Relaxed structures from a DFT study of Er on Zr's site in HfZrO4 (P-1)

They can include metastable forms and reference structures, such as a clean host or a free molecule. Learned potentials proposed many of the starting structures, and made any amorphous part.

A periodic cell (ErHf12O48Zr11, charge +3), relaxed in HSE06:
72
Lattice="-6.0065 5.1987 -5.2178 -6.0416 -5.2094 -5.2139 -3.3502 0.0228 10.493" pbc="T T T"
O -8.719 -0.305 -7.421
Er -10.617 0.224 -6.542
Hf -7.289 -2.561 -6.274
Hf -7.321 2.803 -6.308
O -9.084 1.758 -6.045
O -11.046 -1.355 -5.186
O -6.318 -3.921 -5.149
O -6.237 1.274 -5.124
O -11.508 1.363 -4.946
O -8.189 -1.578 -4.639
O -8.118 3.496 -4.441
Hf -9.842 -2.784 -4.131
Hf -4.801 -2.677 -4.146
Hf -9.859 2.439 -4.101
Zr -6.941 -0.181 -3.729
Zr -12.06 -0.241 -3.598
O -8.631 0.94 -3.431
O -10.464 -1.351 -2.678
O -5.349 -1.256 -2.711
O -5.381 3.826 -2.723
O -5.857 -3.74 -2.604
O -5.817 1.342 -2.5
O -10.932 1.349 -2.426
O -7.713 -0.939 -1.919
O -2.53 -0.886 -1.778
O -7.645 4.32 -1.809
O -12.785 -0.947 -1.729
Zr -9.344 0.235 -1.557
Zr -4.262 0.224 -1.518
Zr -14.472 0.175 -1.429
Hf -6.52 -2.328 -1.069
Hf -6.483 2.781 -1.062
O -3.077 1.833 -0.905
O -8.14 1.68 -0.754
O -8.149 -3.546 -0.727
O -9.922 -1.321 -0.132
O -4.924 -1.267 -0.107
O -10.426 1.265 0.11
O -5.334 1.253 0.131
O -7.282 -1.645 0.788
O -7.288 3.552 0.819
O -12.275 -1.672 0.904
Hf -8.875 -2.898 1.127
Hf -8.904 2.424 1.13
Zr -10.797 -0.263 1.375
Zr -6.024 -0.214 1.547
Zr -0.937 -0.239 1.523
O -2.599 0.932 1.805
O -7.726 0.897 1.879
O -7.691 -4.263 1.986
O -12.592 0.521 2.139
O -4.469 -1.328 2.526
O -9.638 -1.42 2.61
O -9.569 3.849 2.564
O -10.017 1.322 2.747
O -10.053 -3.935 2.767
O -4.921 1.343 2.754
O -6.8 -0.949 3.471
Zr -3.354 0.213 3.719
Zr -8.422 0.264 3.761
Hf -5.592 -2.418 4.201
Hf -5.516 2.774 4.167
O -7.244 1.728 4.507
O -7.24 -3.619 4.699
O -4.057 -1.279 5.143
O -9.114 -1.285 5.187
O -9.114 3.945 5.182
O -4.444 1.268 5.379
O -6.316 -1.815 6.183
Hf -8.03 2.418 6.385
Zr -5.126 -0.218 6.796
O -6.835 0.899 7.064

A periodic cell (ErHf12O48Zr11, charge +1), relaxed in DD-RSH-CAM:
72
Lattice="-6.0065 5.1987 -5.2178 -6.0416 -5.2094 -5.2139 -3.3502 0.0228 10.493" pbc="T T T"
O -8.449 -0.93 -7.082
O -9.106 1.826 -6.971
Er -10.355 0.027 -6.694
Hf -7.382 -2.427 -6.287
O -11.032 -1.402 -5.212
O -6.277 -3.947 -5.105
O -6.263 1.267 -5.112
O -11.265 1.294 -5.022
O -8.183 3.353 -4.574
O -8.144 -1.72 -4.415
Hf -9.854 -2.832 -4.088
Hf -4.785 -2.751 -4.102
Hf -9.91 2.455 -3.957
Zr -6.966 -0.207 -3.681
Zr -12.068 -0.251 -3.64
O -8.68 0.888 -3.438
O -5.431 3.797 -2.765
O -10.5 -1.337 -2.662
O -5.368 -1.313 -2.692
O -5.869 -3.861 -2.57
O -5.821 1.31 -2.471
O -10.94 1.35 -2.374
O -7.711 4.229 -1.879
O -12.838 -0.951 -1.818
O -7.69 -0.922 -1.822
O -2.469 -0.789 -1.805
Zr -9.381 0.192 -1.477
Zr -4.228 0.222 -1.49
Zr -14.481 0.246 -1.438
Hf -6.448 -2.397 -1.085
Hf -6.51 2.767 -1.064
O -3.068 1.734 -0.754
O -8.118 -3.563 -0.723
O -8.176 1.665 -0.739
O -10.032 -1.285 -0.066
O -4.875 -1.308 -0.09
O -5.37 1.223 0.149
O -10.469 1.259 0.208
O -7.215 -1.685 0.764
O -12.416 -1.58 0.828
O -7.306 3.572 0.765
Hf -8.886 -2.825 1.131
Hf -8.914 2.39 1.132
Zr -0.967 -0.26 1.485
Zr -11.043 -0.266 1.599
Zr -6.053 -0.215 1.554
O -2.64 0.833 1.825
O -7.674 0.939 1.899
O -7.67 -4.226 1.961
O -12.566 1.296 2.188
O -9.513 -1.328 2.511
O -9.579 3.878 2.524
O -4.498 -1.329 2.569
O -10.016 -3.833 2.786
O -9.946 1.349 2.784
O -4.899 1.353 2.796
O -6.816 -0.967 3.416
Zr -8.438 0.224 3.77
Zr -3.336 0.222 3.75
Hf -10.625 2.877 4.08
Hf -5.571 2.832 4.195
Hf -5.613 -2.384 4.26
O -7.244 1.691 4.533
O -7.222 -3.62 4.71
O -4.053 -1.266 5.149
O -9.157 3.958 5.133
O -9.16 -1.277 5.182
O -4.433 1.302 5.399
O -6.41 -1.593 6.049
Hf -8.048 2.392 6.362
Zr -5.159 -0.162 6.79
O -6.826 0.983 7.14

A periodic cell (ErHf12O48Zr11, charge -1), relaxed in DD-RSH-CAM:
72
Lattice="-6.0065 5.1987 -5.2178 -6.0416 -5.2094 -5.2139 -3.3502 0.0228 10.493" pbc="T T T"
O -8.447 -0.952 -7.093
Er -10.258 0.178 -6.711
Hf -7.349 -2.404 -6.308
Hf -7.355 2.822 -6.287
O -9.027 1.795 -5.939
O -10.998 -1.353 -5.237
O -6.248 -3.953 -5.108
O -6.239 1.262 -5.081
O -11.421 1.31 -5.004
O -8.128 -1.708 -4.428
O -8.091 3.524 -4.401
Hf -9.842 -2.815 -4.103
Hf -9.797 2.394 -4.112
Zr -12.061 -0.225 -3.662
Zr -6.92 -0.233 -3.682
O -8.615 0.895 -3.361
O -10.486 -1.339 -2.681
O -5.338 -1.333 -2.724
O -5.41 3.793 -2.748
O -5.887 -3.808 -2.532
O -5.801 1.315 -2.455
O -10.92 1.341 -2.431
O -12.803 -0.89 -1.78
O -7.667 -0.904 -1.809
O -2.521 -0.875 -1.824
O -7.651 4.325 -1.779
Zr -14.498 0.231 -1.472
Zr -9.364 0.221 -1.482
Zr -4.23 0.22 -1.502
Hf -6.465 -2.392 -1.072
Hf -6.475 2.807 -1.056
O -8.19 -3.482 -0.753
O -3.04 1.714 -0.765
O -8.169 1.702 -0.741
O -10.05 -1.266 -0.083
O -4.91 -1.265 -0.106
O -10.474 1.286 0.163
O -5.356 1.253 0.151
O -12.37 -1.707 0.824
O -7.233 -1.69 0.804
O -7.255 3.515 0.817
Hf -8.927 -2.806 1.128
Hf -8.931 2.397 1.136
Zr -6.036 -0.219 1.546
Zr -0.895 -0.202 1.537
Zr -11.165 -0.217 1.567
O -12.822 0.935 1.787
O -2.613 0.893 1.849
O -7.752 -4.302 1.865
O -7.723 0.914 1.867
O -9.523 -1.334 2.516
O -4.47 -1.332 2.515
O -9.587 3.884 2.523
O -10.058 -3.846 2.777
O -10.028 1.364 2.792
O -4.913 1.357 2.768
O -6.768 -0.876 3.431
Zr -8.475 0.228 3.743
Zr -3.339 0.235 3.73
Hf -5.585 -2.373 4.169
Hf -5.572 2.827 4.174
O -7.308 -3.454 4.451
O -7.278 1.718 4.48
O -4.025 -1.255 5.127
O -9.123 3.953 5.144
O -9.156 -1.254 5.153
O -4.461 1.288 5.382
O -6.34 -1.676 6.038
Hf -8.044 -2.807 6.36
Hf -8.039 2.397 6.363
Zr -5.146 -0.2 6.782
O -6.837 0.923 7.106

A periodic cell (ErHf12O48Zr11, net moment 1 μB), relaxed in DD-RSH-CAM:
72
Lattice="-6.0065 5.1987 -5.2178 -6.0416 -5.2094 -5.2139 -3.3502 0.0228 10.493" pbc="T T T"
O -8.444 -0.915 -7.055
Er -10.337 0.092 -6.747
Hf -7.357 -2.402 -6.3
O -8.968 1.746 -5.968
O -11.017 -1.387 -5.241
O -6.251 -3.946 -5.107
O -6.258 1.282 -5.092
O -11.371 1.308 -5.015
O -8.128 -1.729 -4.418
O -8.092 3.508 -4.436
Hf -9.847 -2.822 -4.104
Hf -9.843 2.435 -4.036
Zr -12.06 -0.231 -3.67
Zr -6.929 -0.236 -3.691
O -8.641 0.896 -3.444
O -5.433 3.774 -2.757
O -10.488 -1.333 -2.689
O -5.348 -1.338 -2.715
O -5.908 -3.814 -2.531
O -5.796 1.297 -2.46
O -10.917 1.364 -2.426
O -2.54 -0.972 -1.826
O -12.793 -0.879 -1.782
O -7.675 -0.893 -1.818
O -7.66 4.316 -1.786
Zr -9.381 0.202 -1.491
Zr -4.231 0.201 -1.495
Zr -14.465 0.274 -1.473
Hf -6.472 -2.392 -1.073
Hf -6.497 2.779 -1.063
O -8.192 1.696 -0.76
O -3.036 1.695 -0.768
O -8.187 -3.479 -0.748
O -10.054 -1.26 -0.086
O -4.879 -1.303 -0.099
O -5.36 1.228 0.142
O -10.484 1.284 0.168
O -12.369 -1.704 0.847
O -7.227 -1.685 0.799
O -7.261 3.512 0.81
Hf -8.932 -2.794 1.13
Hf -8.931 2.394 1.125
Zr -6.05 -0.209 1.55
Zr -0.927 -0.2 1.53
Zr -11.172 -0.201 1.58
O -12.824 0.959 1.826
O -7.733 -4.279 1.866
O -7.726 0.913 1.863
O -2.631 0.881 1.852
O -9.538 -1.326 2.518
O -4.473 -1.322 2.537
O -9.557 3.905 2.536
O -10.053 -3.846 2.78
O -10.013 1.393 2.79
O -4.918 1.363 2.772
O -6.774 -0.872 3.433
Zr -8.477 0.222 3.743
Zr -3.34 0.245 3.744
Hf -5.588 -2.361 4.197
Hf -5.577 2.83 4.177
Hf -10.556 2.912 4.181
O -7.298 -3.442 4.472
O -7.286 1.722 4.49
O -4.024 -1.249 5.145
O -9.086 3.977 5.145
O -9.16 -1.244 5.163
O -4.462 1.292 5.388
O -6.348 -1.66 6.041
Hf -8.054 -2.802 6.372
Hf -8.022 2.377 6.375
Zr -5.139 -0.202 6.783
O -6.823 0.912 7.126

A periodic cell (ErHf12O48Zr11, charge +3), relaxed in DD-RSH-CAM:
72
Lattice="-6.0065 5.1987 -5.2178 -6.0416 -5.2094 -5.2139 -3.3502 0.0228 10.493" pbc="T T T"
O -8.675 0.428 -7.036
Er -10.763 0.11 -6.653
Hf -7.284 -2.592 -6.233
O -8.857 1.531 -6.225
O -11.058 -1.408 -5.209
O -6.299 -3.957 -5.133
O -6.213 1.257 -5.128
O -11.426 1.328 -4.983
O -8.174 -1.608 -4.6
O -8.164 3.397 -4.535
Hf -9.843 -2.801 -4.133
Hf -4.778 -2.692 -4.125
Hf -9.915 2.424 -4.011
Zr -6.944 -0.177 -3.716
Zr -12.069 -0.267 -3.612
O -8.648 0.925 -3.415
O -5.443 3.768 -2.783
O -10.473 -1.365 -2.687
O -5.347 -1.275 -2.699
O -5.93 -3.741 -2.614
O -5.802 1.303 -2.484
O -10.936 1.341 -2.412
O -7.707 -0.934 -1.904
O -12.776 -0.944 -1.761
O -2.486 -0.889 -1.802
O -7.63 4.308 -1.829
Zr -9.356 0.209 -1.551
Zr -4.221 0.19 -1.52
Zr -14.43 0.204 -1.448
Hf -6.523 -2.329 -1.072
Hf -6.504 2.714 -1.066
O -3.078 1.831 -0.889
O -8.157 -3.547 -0.71
O -8.162 1.659 -0.748
O -9.973 -1.298 -0.106
O -4.903 -1.317 -0.104
O -10.438 1.248 0.127
O -5.329 1.219 0.131
O -7.284 -1.648 0.779
O -7.277 3.531 0.802
O -12.304 -1.67 0.921
Hf -8.894 -2.874 1.128
Hf -8.892 2.408 1.121
Zr -10.94 -0.245 1.38
Zr -1.016 -0.302 1.47
Zr -6.033 -0.218 1.551
O -2.639 0.863 1.781
O -7.694 0.894 1.884
O -7.666 -4.242 1.966
O -12.614 0.766 2.194
O -4.481 -1.353 2.543
O -9.527 3.9 2.527
O -9.808 -1.346 2.647
O -9.931 1.4 2.729
O -9.999 -3.896 2.771
O -4.905 1.327 2.776
O -6.825 -0.978 3.436
Zr -3.338 0.21 3.734
Zr -8.422 0.257 3.753
Hf -10.534 2.899 4.119
Hf -5.608 -2.41 4.227
Hf -5.529 2.774 4.174
O -7.238 1.714 4.506
O -7.223 -3.633 4.726
O -4.051 -1.281 5.131
O -9.11 -1.31 5.194
O -9.105 3.955 5.153
O -4.434 1.274 5.388
O -6.326 -1.757 6.131
Hf -8 2.374 6.376
Zr -5.133 -0.208 6.789
O -6.827 0.883 7.091

A periodic cell (ErHf12O48Zr11, charge +3), relaxed in HSE06:
72
Lattice="-6.0065 5.1987 -5.2178 -6.0416 -5.2094 -5.2139 -3.3502 0.0228 10.493" pbc="T T T"
O -8.688 0.439 -7.033
Er -10.771 0.11 -6.662
O -8.879 1.556 -6.266
Hf -7.284 -2.584 -6.231
O -11.041 -1.393 -5.212
O -6.305 -3.962 -5.136
O -6.228 1.253 -5.135
O -11.431 1.327 -4.992
O -8.175 -1.617 -4.587
O -8.15 3.387 -4.524
Hf -9.847 -2.799 -4.132
Hf -4.771 -2.706 -4.119
Hf -9.909 2.419 -4.014
Zr -6.935 -0.186 -3.71
Zr -12.063 -0.262 -3.617
O -8.659 0.898 -3.439
O -5.436 3.757 -2.775
O -10.461 -1.367 -2.682
O -5.329 -1.294 -2.684
O -5.947 -3.751 -2.614
O -5.81 1.293 -2.49
O -10.95 1.343 -2.421
O -7.695 -0.923 -1.88
O -2.465 -0.874 -1.774
O -7.614 4.328 -1.806
O -12.761 -0.923 -1.741
Zr -14.434 0.209 -1.453
Zr -9.364 0.206 -1.548
Zr -4.22 0.185 -1.514
Hf -6.514 -2.338 -1.064
Hf -6.497 2.714 -1.067
O -3.092 1.86 -0.917
O -8.178 1.681 -0.772
O -8.17 -3.529 -0.726
O -9.967 -1.298 -0.095
O -4.885 -1.318 -0.091
O -5.337 1.219 0.124
O -10.453 1.25 0.119
O -7.271 -1.663 0.8
O -7.26 3.512 0.82
O -12.296 -1.692 0.947
Hf -8.901 -2.866 1.128
Hf -8.895 2.409 1.116
Zr -10.95 -0.236 1.389
Zr -1.01 -0.3 1.473
Zr -6.026 -0.22 1.553
O -2.653 0.85 1.763
O -7.678 -4.252 1.945
O -7.712 0.871 1.861
O -12.663 0.751 2.153
O -9.507 3.902 2.536
O -4.461 -1.353 2.552
O -9.797 -1.336 2.654
O -9.945 1.407 2.722
O -10.017 -3.888 2.763
O -4.921 1.331 2.769
O -6.814 -0.961 3.455
Zr -3.342 0.213 3.736
Zr -8.428 0.252 3.751
Hf -10.517 2.903 4.127
Hf -5.601 -2.404 4.226
Hf -5.528 2.776 4.177
O -7.251 1.73 4.488
O -7.227 -3.616 4.706
O -4.038 -1.278 5.142
O -9.1 -1.304 5.202
O -9.083 3.956 5.165
O -4.447 1.272 5.382
O -6.308 -1.779 6.155
Hf -7.997 2.366 6.379
Zr -5.124 -0.209 6.793
O -6.838 0.856 7.074
